Relaxed crystal structures

Zn2HfSe4 (I-4), relaxed in r2SCAN+rVV10:
{"group": "I-4", "cell": {"a": 5.642, "c": 11.221}, "sites": [["Hf", "2a", 0, 0, 0], ["Zn", "2b", 0, 0, 0.5], ["Zn", "2c", 0, 0.5, 0.25], ["Se", "8g", 0.2359, 0.2549, 0.6326]]}

Li2WSe4 (I-4), relaxed in r2SCAN+rVV10:
{"group": "I-4", "cell": {"a": 5.734, "c": 10.884}, "sites": [["W", "2a", 0, 0, 0], ["Li", "2b", 0, 0, 0.5], ["Li", "2c", 0, 0.5, 0.25], ["Se", "8g", 0.2505, 0.29, 0.6262]]}

Al2GeSe4 (C2), relaxed in r2SCAN+rVV10:
{"group": "C2", "cell": {"a": 7.799, "b": 9.826, "c": 5.951, "beta": 128.13}, "sites": [["Al", "2a", 0, 0, 0], ["Al", "2b", 0, 0.7503, 0.5], ["Ge", "2a", 0, 0.4679, 0], ["Se", "4c", 0.2253, 0.8796, 0.4388], ["Se", "4c", 0.2359, 0.6452, 0.9705]]}
